Relaxed structures from a DFT study of one Ta atom on free-standing monolayer 1H-WS2 with O in place of one S of the upper face

They can include metastable forms and reference structures, such as a clean host or a free molecule. Learned potentials proposed many of the starting structures, and made any amorphous part.

A slab (OS53TaW27, net moment 3 μB), relaxed in r2SCAN+rVV10:
82
Lattice="14.2655 8.2362 0 -14.2655 8.2362 0 0 0 17" pbc="T T F"
S -2.086 2.994 5.781
Ta -0.929 2.389 7.528
S -0.019 0.055 7.797
S -4.688 2.734 8.027
S 1.547 2.742 7.971
S 4.752 2.76 8.015
S -3.119 5.435 8.035
S -9.502 5.487 7.99
S -6.315 5.48 8.013
S 3.164 5.502 8.038
S 6.342 5.496 8.029
S 9.511 5.494 8.021
S -7.921 8.238 8.007
S -4.736 8.218 8.025
S -1.581 8.223 8.043
S 1.583 8.225 8.041
S 4.758 8.234 8.033
S 7.935 8.238 8.032
S -11.1 8.256 7.972
S 11.096 8.26 8.034
S -6.333 10.977 8.021
S -3.163 10.979 8.026
S -0.003 10.971 8.018
S 3.172 10.978 8.012
S 6.364 10.975 8.017
S -1.591 13.722 7.994
S 1.56 13.726 7.973
S -0.014 5.47 8.066
W -11.113 6.417 9.528
W -12.733 9.115 9.509
W -0.012 14.719 9.499
W -3.065 3.589 9.571
W -6.311 3.654 9.579
W 3.157 3.659 9.584
W -7.922 6.403 9.563
W -4.732 6.38 9.585
W -1.578 6.393 9.615
W 1.586 6.402 9.618
W 4.756 6.403 9.598
W 7.931 6.406 9.593
W -6.336 9.141 9.579
W 12.708 9.073 9.616
W -9.527 9.154 9.558
W -3.164 9.151 9.594
W 0.003 9.154 9.599
W 3.171 9.158 9.59
W 6.348 9.152 9.59
W 9.528 9.15 9.596
W -7.922 11.894 9.582
W -4.749 11.897 9.585
W -1.573 11.911 9.579
W 1.579 11.912 9.563
W 4.761 11.901 9.566
W -3.16 14.644 9.581
W 0.022 3.682 9.695
O -14.22 8.222 10.6
S 4.746 2.739 11.134
S -4.703 2.753 11.139
S -3.155 5.426 11.147
S -9.53 5.506 11.111
S -6.336 5.485 11.134
S -11.155 8.232 11.095
S -7.942 8.231 11.127
S -4.751 8.219 11.146
S -6.337 10.972 11.143
S -3.157 10.995 11.149
S 0.009 11.003 11.144
S 3.169 11.009 11.135
S 6.352 10.993 11.139
S -4.742 13.724 11.148
S -1.528 13.786 11.118
S 1.542 13.79 11.092
S -1.538 2.656 11.192
S 1.598 2.651 11.153
S -0.004 5.534 11.219
S 3.175 5.468 11.165
S 6.346 5.483 11.154
S -1.587 8.243 11.164
S 4.758 8.242 11.155
S 7.933 8.239 11.157
S 11.097 8.215 11.179
S 1.594 8.251 11.164

A slab (OS53TaW27, net moment 3 μB), relaxed in r2SCAN+rVV10:
82
Lattice="14.2655 8.2362 0 -14.2655 8.2362 0 0 0 17" pbc="T T F"
S -10.569 8.127 6.527
S 13.741 8.054 6.496
S -9.322 5.413 6.819
S -1.728 13.627 6.849
S 1.543 13.87 6.785
S 9.426 5.457 6.928
S -7.763 8.237 6.934
S 10.904 8.211 6.878
S 4.746 8.266 6.944
S -0.009 11 6.899
S 3.181 11.023 6.894
S -4.695 2.773 7.007
S 4.752 2.822 6.964
S -6.239 5.478 6.982
S -3.114 5.455 7.045
S 0.03 5.509 7.022
S 3.147 5.491 7.022
S 6.316 5.506 6.964
S -4.706 8.206 6.998
S -1.575 8.234 6.989
S 7.881 8.243 6.959
S 1.587 8.256 6.961
S -3.202 10.944 6.952
S -6.339 10.969 6.973
S 6.402 10.981 6.952
S -1.492 2.762 7.092
S 1.569 2.518 7.385
W -12.71 8.33 7.379
W -10.918 6.394 8.261
W -0.226 14.671 8.343
W 12.517 8.98 8.448
W -9.401 9.193 8.416
W 1.575 11.991 8.408
W 6.348 3.676 8.536
W -7.867 6.393 8.487
W 7.894 6.41 8.521
W 11.011 6.373 8.465
W 4.753 6.458 8.53
W 0.014 9.204 8.51
W 3.169 9.215 8.491
W 6.324 9.172 8.52
W 9.459 9.15 8.53
W -4.769 11.89 8.521
W -1.609 11.89 8.48
W 4.786 11.922 8.465
W -3.114 3.628 8.609
W -6.304 3.662 8.551
W 3.238 3.713 8.648
W -4.704 6.396 8.584
W -1.552 6.435 8.59
W 1.586 6.469 8.581
W -6.287 9.145 8.55
W -3.155 9.154 8.551
W 0.075 3.824 8.719
Ta 0.791 1.196 9.492
S -11.25 8.304 9.664
O 13.773 7.993 9.764
S 1.568 13.906 9.845
S -9.52 5.532 10.009
S 0.044 11.077 10.022
S 3.137 11.09 10.006
S -1.636 13.718 10.031
S -1.474 2.567 10.147
S -6.329 5.494 10.11
S 6.329 5.514 10.095
S 9.478 5.483 10.077
S 3.224 5.609 10.138
S -7.925 8.228 10.055
S -4.722 8.238 10.136
S 7.881 8.239 10.093
S 10.997 8.172 10.076
S -1.551 8.305 10.113
S 1.604 8.342 10.09
S 4.733 8.303 10.08
S -9.45 10.946 10.104
S -6.329 10.989 10.102
S -3.163 11 10.084
S 6.327 11.008 10.077
S 9.523 10.964 10.132
S -3.126 5.475 10.16
S 0.012 5.652 10.223
S 1.704 3.155 10.504

A slab (OS53TaW27, net moment 3 μB), relaxed in r2SCAN+rVV10:
82
Lattice="14.2655 8.2362 0 -14.2655 8.2362 0 0 0 17" pbc="T T F"
S 1.565 3.021 6.601
S 14.035 8.175 6.7
S -1.667 2.753 6.837
S -10.796 8.113 6.775
S -4.799 2.777 6.892
S -6.322 5.502 6.918
S -3.159 5.519 6.903
S -0.021 5.547 6.886
S 3.17 5.539 6.889
S 6.304 5.532 6.887
S 9.458 5.502 6.871
S -7.824 8.231 6.904
S -4.697 8.246 6.899
S -1.549 8.277 6.934
S 4.701 8.288 6.941
S 7.85 8.264 6.891
S 10.982 8.253 6.855
S -9.455 10.991 6.855
S -6.319 11.004 6.877
S -3.152 10.998 6.917
S 6.302 11.01 6.948
S -1.635 13.711 6.88
S -9.488 5.488 6.974
S 1.58 8.287 6.955
S 0.04 11.052 6.984
S 3.116 11.061 7.003
S 1.58 13.866 7.096
Ta -12.622 9.172 7.751
W -0.047 3.637 8.361
W 3.187 3.633 8.37
W -3.186 3.67 8.446
W 6.349 3.69 8.435
W 7.886 6.429 8.449
W 11.029 6.415 8.433
W 12.571 9.148 8.399
W 9.44 9.17 8.444
W -6.346 3.68 8.487
W -7.871 6.412 8.503
W -4.728 6.42 8.475
W -1.577 6.425 8.478
W 1.575 6.409 8.471
W 4.729 6.429 8.475
W -9.389 9.179 8.46
W -6.269 9.174 8.451
W -3.145 9.17 8.484
W 0.004 9.192 8.526
W 3.144 9.195 8.535
W 6.304 9.17 8.494
W -4.763 11.922 8.453
W -1.601 11.93 8.501
W 4.752 11.92 8.544
W -0.222 14.739 8.522
W -10.939 6.484 8.63
W 1.562 11.997 8.578
S 1.546 2.437 9.76
O 13.697 8.104 9.787
W -12.863 8.179 9.946
S -1.585 2.713 9.969
S -4.758 2.753 10.023
S 4.763 2.781 9.982
S 0.003 5.421 9.995
S 3.145 5.425 9.997
S -3.153 5.487 10.033
S 6.321 5.504 10.019
S 9.464 5.514 10.012
S 7.892 8.243 10.031
S -7.793 8.277 10.026
S -4.717 8.252 10.038
S 11.004 8.259 9.988
S -6.336 11.013 10.011
S -3.194 11.004 10.041
S -9.405 5.475 10.127
S -6.291 5.502 10.058
S -1.578 8.244 10.063
S 1.572 8.225 10.074
S 4.731 8.242 10.067
S -0.025 11.035 10.099
S 3.145 11.033 10.117
S 6.353 10.985 10.072
S -1.708 13.748 10.067
S 1.532 13.94 10.187
S -10.578 8.175 10.399

A slab (OS53TaW27, net moment 3 μB), relaxed in r2SCAN+rVV10:
82
Lattice="14.2655 8.2362 0 -14.2655 8.2362 0 0 0 17" pbc="T T F"
S -0.53 16.152 6.511
Ta 1.279 1.091 6.647
S 1.619 3.356 6.651
S -1.65 2.775 7.01
S -0.042 5.634 7.129
S 10.955 8.224 7.093
S -1.631 13.621 7.138
S -6.345 5.493 7.246
S -3.192 5.527 7.179
S 6.339 5.493 7.23
S 3.224 5.586 7.191
S -4.744 8.239 7.246
S 7.884 8.23 7.218
S -1.592 8.28 7.225
S 1.595 8.284 7.219
S -9.475 10.964 7.202
S -6.333 10.969 7.241
S -3.182 10.968 7.233
S 0.01 10.98 7.229
S 9.461 10.987 7.175
S -4.795 13.699 7.19
S 1.619 13.708 7.184
S -11.002 8.189 7.31
S -7.882 8.222 7.267
S 4.756 8.261 7.25
S 3.18 10.987 7.253
S 6.337 10.974 7.25
S 4.781 13.699 7.272
W -0.009 3.699 8.544
W 12.684 9.102 8.482
W -0.05 14.693 8.581
W -3.165 3.648 8.68
W 3.156 3.671 8.658
W -1.595 6.425 8.75
W 1.58 6.428 8.737
W 11.088 6.405 8.689
W 9.5 9.151 8.738
W -6.331 3.654 8.795
W 6.34 3.66 8.787
W -7.907 6.394 8.832
W -4.743 6.399 8.795
W 4.766 6.424 8.799
W 7.928 6.405 8.783
W -6.311 9.148 8.819
W 6.344 9.149 8.815
W -9.45 9.161 8.832
W -3.165 9.158 8.81
W 0.003 9.162 8.796
W 3.167 9.162 8.815
W -4.753 11.902 8.793
W -1.588 11.891 8.779
W 1.578 11.914 8.791
W 4.769 11.878 8.827
W 3.193 14.605 8.839
W -12.603 8.931 8.992
O 14.17 8.216 9.627
S -1.506 2.651 10.103
S 1.512 2.739 10.175
S -0.006 5.42 10.237
S 11.204 8.267 10.2
S -1.547 13.81 10.247
S -4.694 2.736 10.304
S 4.705 2.787 10.322
S -3.137 5.434 10.308
S 3.145 5.449 10.286
S 9.55 5.521 10.323
S 7.962 8.234 10.348
S 1.479 13.806 10.3
S -6.308 5.473 10.375
S 6.349 5.489 10.356
S -7.877 8.237 10.394
S -4.728 8.222 10.377
S -1.575 8.222 10.355
S 1.576 8.215 10.353
S 4.753 8.235 10.381
S -6.337 10.997 10.365
S -3.163 11.003 10.366
S -0.002 11 10.356
S 3.15 10.996 10.379
S 6.368 10.97 10.382
S 4.772 13.691 10.398
S -10.924 8.142 10.489

A slab (OS53TaW27, net moment 3 μB), relaxed in r2SCAN+rVV10:
82
Lattice="14.2655 8.2362 0 -14.2655 8.2362 0 0 0 17" pbc="T T F"
S -4.767 2.758 6.611
S -1.548 2.874 6.575
S -9.513 5.497 6.64
S -6.34 5.51 6.629
S -3.173 5.535 6.64
S 11.008 8.148 6.576
S 7.892 8.224 6.641
S 6.329 10.979 6.629
S 1.59 2.71 6.724
S 4.745 2.759 6.688
S 0.016 5.504 6.684
S 3.162 5.47 6.694
S 6.333 5.487 6.677
S 1.576 8.234 6.677
S 4.733 8.218 6.656
S -11.107 8.257 6.681
S -7.922 8.255 6.653
S -4.747 8.273 6.655
S -1.58 8.252 6.675
S -6.339 10.999 6.677
S -3.152 11.007 6.693
S -0.012 10.991 6.687
S 3.16 10.977 6.653
S -4.753 13.715 6.684
S -1.548 13.747 6.723
S 1.566 13.733 6.68
S -0.076 0.049 6.799
W -1.862 1.082 8.082
W -6.349 3.671 8.183
W -3.173 3.692 8.178
W 6.339 3.664 8.246
W -11.08 6.402 8.225
W -7.92 6.411 8.201
W -4.765 6.433 8.202
W -1.588 6.419 8.231
W 4.749 6.402 8.24
W 7.918 6.41 8.232
W 9.487 9.146 8.179
W -9.496 9.153 8.235
W -6.336 9.162 8.225
W -3.166 9.166 8.239
W 0.001 9.158 8.245
W 3.168 9.15 8.225
W 6.317 9.154 8.203
W 1.595 11.891 8.235
W 4.759 11.898 8.201
W 3.165 3.648 8.273
W 0.013 3.684 8.257
W 1.588 6.413 8.252
W -12.648 9.119 8.285
W -4.755 11.899 8.253
W -1.572 11.914 8.272
W -3.178 14.627 8.257
W 0.048 14.637 8.284
S -4.77 2.76 9.741
O -13.747 7.94 9.725
S 1.567 2.705 9.846
S -1.598 2.843 9.845
S -9.489 5.484 9.771
S -6.34 5.491 9.757
S -3.196 5.504 9.765
S -0.003 5.52 9.813
S 3.171 5.493 9.819
S 6.34 5.5 9.804
S 9.489 5.487 9.814
S -11.03 8.217 9.809
S -7.908 8.227 9.783
S -4.757 8.243 9.788
S -1.588 8.24 9.803
S 1.592 8.249 9.806
S 4.753 8.243 9.789
S 11.013 8.207 9.845
S 7.907 8.261 9.766
S -9.498 10.974 9.816
S -6.343 10.978 9.806
S -3.166 10.987 9.819
S 0.017 10.982 9.815
S 3.192 10.979 9.782
S 6.345 10.989 9.757
S 1.639 13.687 9.809
S -1.554 13.769 9.845
Ta -0.963 0.566 10.425

A slab (OS53TaW27, net moment 3 μB), relaxed in r2SCAN+rVV10:
82
Lattice="14.2655 8.2362 0 -14.2655 8.2362 0 0 0 17" pbc="T T F"
S -0.01 0.027 6.026
S -11.046 8.201 6.04
S 11.023 8.201 6.04
S -4.769 2.762 6.111
S -1.601 2.797 6.069
S 1.579 2.796 6.07
S 4.746 2.763 6.111
S -6.342 5.498 6.124
S -3.184 5.494 6.134
S -0.011 5.511 6.126
S 3.162 5.493 6.136
S 6.32 5.498 6.125
S 9.488 5.483 6.111
S -7.915 8.24 6.113
S -4.754 8.245 6.135
S -1.593 8.248 6.142
S 1.571 8.247 6.143
S 4.732 8.245 6.136
S 7.893 8.24 6.114
S -6.348 10.986 6.125
S -3.169 10.996 6.133
S -0.011 10.998 6.137
S 3.147 10.995 6.133
S 6.326 10.985 6.125
S 4.755 13.719 6.11
S -1.569 13.753 6.11
S 1.547 13.753 6.11
W -12.647 9.151 7.548
W 12.625 9.151 7.546
W -3.184 3.65 7.681
W 3.162 3.649 7.683
W -6.352 3.666 7.685
W -0.011 3.659 7.654
W 6.33 3.666 7.686
W -11.107 6.416 7.651
W -7.933 6.41 7.678
W -4.764 6.412 7.697
W -1.596 6.408 7.699
W 1.574 6.408 7.7
W 4.742 6.412 7.698
W 7.911 6.41 7.679
W 11.085 6.416 7.651
W -9.517 9.154 7.656
W -6.347 9.157 7.69
W -3.176 9.167 7.702
W -0.011 9.167 7.705
W 3.154 9.167 7.702
W 6.325 9.157 7.69
W 9.495 9.155 7.657
W -4.764 11.905 7.687
W -1.587 11.931 7.691
W 1.565 11.931 7.691
W 4.742 11.905 7.687
W -0.011 14.75 7.664
S -9.532 5.507 9.234
S -0.011 5.476 9.247
S 9.511 5.506 9.235
S -11.134 8.236 9.194
S -7.947 8.241 9.239
S 7.925 8.242 9.24
S 11.114 8.236 9.194
S -9.516 10.971 9.24
S 9.494 10.972 9.239
S -1.57 13.809 9.228
S 1.548 13.809 9.228
S -1.56 2.695 9.257
S 1.536 2.695 9.26
S -6.356 5.495 9.252
S -3.182 5.48 9.254
S 3.159 5.48 9.255
S 6.334 5.495 9.253
S -4.765 8.247 9.26
S -1.595 8.244 9.265
S 1.573 8.244 9.265
S 4.743 8.247 9.26
S -6.35 10.989 9.251
S -3.172 11.011 9.257
S -0.011 11.015 9.26
S 3.15 11.012 9.257
S 6.328 10.99 9.251
Ta -0.013 0.693 9.705
O 0 15.988 10.974
